Relaxed structures: MgV2O2F8

Sheets with different numbers of (001) layers were taken from layered MgV2O2F8, stacked as in the bulk. Indices refer to the conventional cell of the ordered crystal (C2/m). Each sheet stands free in vacuum, and its atoms and in-plane lattice relaxed.

MgV2O2F8 (C2/m), relaxed in rVV10:
{"group": "C2/m", "cell": {"a": 8.555, "b": 6.463, "c": 7.541, "beta": 117.02}, "sites": [["F", "4i", 0.0459, 0.5, 0.8568], ["F", "4i", 0.1137, 0, 0.8193], ["F", "8j", 0.1691, 0.2184, 0.1672], ["Mg", "2a", 0, 0, 0], ["O", "4i", 0.229, 0, 0.5418], ["V", "4i", 0.1897, 0.5, 0.2247]]}

MgV2O2F8 (C2/m), relaxed in r2SCAN+rVV10:
{"group": "C2/m", "cell": {"a": 8.444, "b": 6.392, "c": 7.467, "beta": 117.14}, "sites": [["F", "4i", 0.048, 0.5, 0.862], ["F", "4i", 0.1138, 0, 0.8196], ["F", "8j", 0.1686, 0.2191, 0.1656], ["Mg", "2a", 0, 0, 0], ["O", "4i", 0.2317, 0, 0.5457], ["V", "4i", 0.1886, 0.5, 0.2217]]}

A sheet of MgV2O2F8 (C2/m), 1 layer, relaxed in r2SCAN+D3(BJ):
13
Lattice="5.3002 0.008 0 -1.4406 5.1006 0 0 0 19.1556" pbc="T T F"
O 1.364 2.981 6.554
V 1.265 3.057 8.096
F -0.181 4.149 8.371
F 0.166 1.629 8.462
F 2.338 4.504 8.462
F 2.629 2.026 8.662
Mg 0 0 9.578
F 1.23 3.083 10.493
F 1.521 0.605 10.694
F 3.693 3.48 10.694
F 4.041 0.959 10.785
V 2.595 2.052 11.059
O 2.495 2.127 12.601

A sheet of MgV2O2F8 (C2/m), 1 layer, relaxed in rVV10:
13
Lattice="5.3558 0.0063 0 -1.4575 5.1537 0 0 0 19.1556" pbc="T T F"
O 1.368 3.019 6.499
V 1.275 3.089 8.065
F 0.16 1.643 8.442
F -0.19 4.196 8.352
F 2.361 4.557 8.442
F 2.657 2.045 8.628
Mg 0 0 9.578
F 1.241 3.115 10.528
F 1.537 0.603 10.714
F 3.738 3.517 10.714
F 4.089 0.964 10.803
V 2.623 2.071 11.091
O 2.531 2.141 12.656

A sheet of MgV2O2F8 (C2/m), 1 layer, relaxed in r2SCAN+rVV10:
13
Lattice="5.29 0.0128 0 -1.4332 5.0922 0 0 0 19.1556" pbc="T T F"
O 1.371 2.973 6.561
V 1.266 3.053 8.103
F -0.181 4.146 8.366
F 0.165 1.628 8.467
F 2.336 4.502 8.467
F 2.631 2.022 8.672
Mg 0 0 9.578
F 1.226 3.083 10.484
F 1.521 0.603 10.689
F 3.692 3.477 10.689
F 4.037 0.959 10.789
V 2.591 2.052 11.053
O 2.486 2.132 12.595

A sheet of MgV2O2F8 (C2/m), 2 layers, relaxed in r2SCAN+D3(BJ):
26
Lattice="5.3023 0.0047 0 -1.4443 5.1018 0 0 0 25.8731" pbc="T T F"
O 1.367 2.978 6.558
V 1.268 3.052 8.101
F -0.177 4.145 8.376
F 0.171 1.624 8.468
F 2.343 4.498 8.468
F 2.633 2.021 8.665
Mg -1.436 5.096 9.585
F 1.238 3.076 10.506
F 1.536 0.598 10.69
F 3.703 3.466 10.69
F 4.047 0.953 10.779
V 2.604 2.043 11.061
O 2.513 2.112 12.606
O -1.354 5.033 13.267
V 5.301 0.005 14.812
F 3.858 1.096 15.095
F 1.068 1.446 15.183
F 2.759 3.684 15.183
F -0.079 4.07 15.367
Mg 2.595 2.05 16.288
F 5.272 0.027 17.208
F 2.432 0.42 17.405
F 4.119 2.653 17.405
F 1.336 3.001 17.497
V -0.11 4.093 17.772
O -0.208 4.168 19.315

A sheet of MgV2O2F8 (C2/m), 2 layers, relaxed in rVV10:
26
Lattice="5.3572 0.0033 0 -1.4608 5.1542 0 0 0 25.8731" pbc="T T F"
O 1.367 3.018 6.483
V 1.274 3.088 8.048
F -0.191 4.195 8.336
F 0.161 1.642 8.427
F 2.361 4.554 8.427
F 2.656 2.044 8.612
Mg -1.457 5.151 9.564
F 1.244 3.111 10.523
F 1.548 0.599 10.689
F 3.744 3.505 10.689
F 4.091 0.96 10.777
V 2.629 2.065 11.073
O 2.545 2.128 12.641
O -1.376 5.09 13.232
V -1.46 5.153 14.801
F 3.896 1.107 15.096
F 1.082 1.465 15.184
F 2.782 3.717 15.184
F -0.075 4.107 15.35
Mg 2.625 2.067 16.309
F 5.331 0.023 17.261
F 2.469 0.422 17.446
F 4.165 2.667 17.446
F 1.36 3.023 17.537
V -0.105 4.13 17.825
O -0.198 4.2 19.391

A sheet of MgV2O2F8 (C2/m), 2 layers, relaxed in r2SCAN+rVV10:
26
Lattice="5.2899 0.0099 0 -1.436 5.0913 0 0 0 25.8731" pbc="T T F"
O 1.376 2.967 6.583
V 1.271 3.046 8.125
F -0.175 4.138 8.39
F 0.171 1.621 8.492
F 2.341 4.494 8.492
F 2.636 2.015 8.695
Mg -1.426 5.084 9.604
F 1.234 3.074 10.517
F 1.536 0.594 10.706
F 3.702 3.461 10.706
F 4.044 0.951 10.804
V 2.6 2.042 11.076
O 2.503 2.115 12.622
O -1.34 5.019 13.251
V 5.289 0.011 14.797
F 3.845 1.101 15.069
F 1.063 1.449 15.167
F 2.751 3.683 15.167
F -0.071 4.06 15.356
Mg 2.589 2.05 16.269
F 5.253 0.038 17.179
F 2.428 0.421 17.381
F 4.112 2.65 17.381
F 1.338 2.996 17.483
V -0.108 4.088 17.748
O -0.213 4.167 19.29

A sheet of MgV2O2F8 (C2/m), 3 layers, relaxed in r2SCAN+D3(BJ):
39
Lattice="5.3017 0.0041 0 -1.4448 5.1011 0 0 0 32.5907" pbc="T T F"
O 1.365 2.978 6.55
V 1.267 3.052 8.093
F -0.179 4.145 8.369
F 0.17 1.624 8.461
F 2.341 4.498 8.461
F 2.632 2.021 8.657
Mg -1.438 5.096 9.578
F 1.236 3.075 10.499
F 1.534 0.598 10.683
F 3.701 3.466 10.683
F 4.046 0.953 10.772
V 2.603 2.043 11.055
O 2.511 2.112 12.6
O -1.349 5.028 13.27
V -1.44 5.097 14.816
F 3.864 1.09 15.098
F 1.073 1.441 15.189
F 2.764 3.679 15.189
F -0.074 4.065 15.371
Mg 2.603 2.043 16.295
F 5.279 0.021 17.22
F 2.441 0.408 17.402
F 4.132 2.646 17.402
F 1.341 2.996 17.493
V -0.101 4.086 17.775
O -0.193 4.155 19.321
O 2.694 1.974 19.99
V 2.603 2.043 21.536
F 1.159 3.134 21.819
F 1.504 0.621 21.907
F 3.671 3.489 21.907
F 3.969 1.011 22.091
Mg -0.104 4.088 23.013
F 2.574 2.065 23.933
F -0.266 2.458 24.13
F 1.42 4.69 24.13
F -1.363 5.039 24.222
V 3.938 1.034 24.498
O 3.84 1.108 26.04

A sheet of MgV2O2F8 (C2/m), 3 layers, relaxed in rVV10:
39
Lattice="5.3576 0.0023 0 -1.4618 5.1543 0 0 0 32.5907" pbc="T T F"
O 1.364 3.019 6.473
V 1.272 3.089 8.038
F -0.193 4.196 8.326
F 0.159 1.643 8.418
F 2.358 4.555 8.418
F 2.654 2.045 8.602
Mg -1.459 5.152 9.555
F 1.242 3.112 10.514
F 1.547 0.599 10.679
F 3.742 3.505 10.679
F 4.09 0.96 10.767
V 2.627 2.065 11.063
O 2.544 2.128 12.632
O -1.376 5.089 13.215
V -1.46 5.153 14.784
F 3.897 1.105 15.079
F 1.082 1.463 15.17
F 2.784 3.715 15.17
F -0.075 4.107 15.334
Mg 2.629 2.063 16.295
F 5.334 0.02 17.257
F 2.475 0.412 17.42
F 4.176 2.664 17.42
F 1.361 3.021 17.512
V -0.101 4.126 17.807
O -0.185 4.19 19.376
O 2.715 1.999 19.959
V 2.632 2.062 21.528
F 1.169 3.167 21.824
F 1.517 0.622 21.912
F 3.712 3.528 21.912
F 4.017 1.015 22.076
Mg -0.101 4.127 23.036
F 2.605 2.082 23.989
F -0.257 2.481 24.173
F 1.439 4.726 24.173
F -1.367 5.083 24.264
V 3.987 1.038 24.553
O 3.895 1.108 26.118

A sheet of MgV2O2F8 (C2/m), 3 layers, relaxed in r2SCAN+rVV10:
39
Lattice="5.2881 0.0093 0 -1.436 5.0894 0 0 0 32.5907" pbc="T T F"
O 1.375 2.966 6.573
V 1.27 3.045 8.115
F -0.176 4.138 8.38
F 0.169 1.621 8.482
F 2.339 4.493 8.482
F 2.635 2.014 8.685
Mg -1.427 5.082 9.595
F 1.232 3.073 10.508
F 1.535 0.594 10.698
F 3.7 3.46 10.698
F 4.042 0.95 10.797
V 2.598 2.041 11.069
O 2.501 2.115 12.615
O -1.332 5.011 13.272
V -1.429 5.084 14.818
F 3.851 1.095 15.091
F 1.07 1.442 15.191
F 2.758 3.675 15.191
F -0.064 4.053 15.38
Mg 2.598 2.042 16.295
F 5.26 0.031 17.211
F 2.438 0.408 17.4
F 4.125 2.642 17.4
F 1.345 2.989 17.5
V -0.099 4.079 17.773
O -0.196 4.153 19.319
O 2.695 1.969 19.976
V 2.597 2.042 21.522
F 1.154 3.133 21.794
F 1.496 0.623 21.893
F 3.661 3.49 21.893
F 3.963 1.01 22.083
Mg -0.102 4.081 22.996
F 2.561 2.069 23.906
F -0.262 2.453 24.109
F 1.421 4.68 24.109
F -1.352 5.026 24.211
V 3.926 1.039 24.475
O 3.821 1.118 26.018
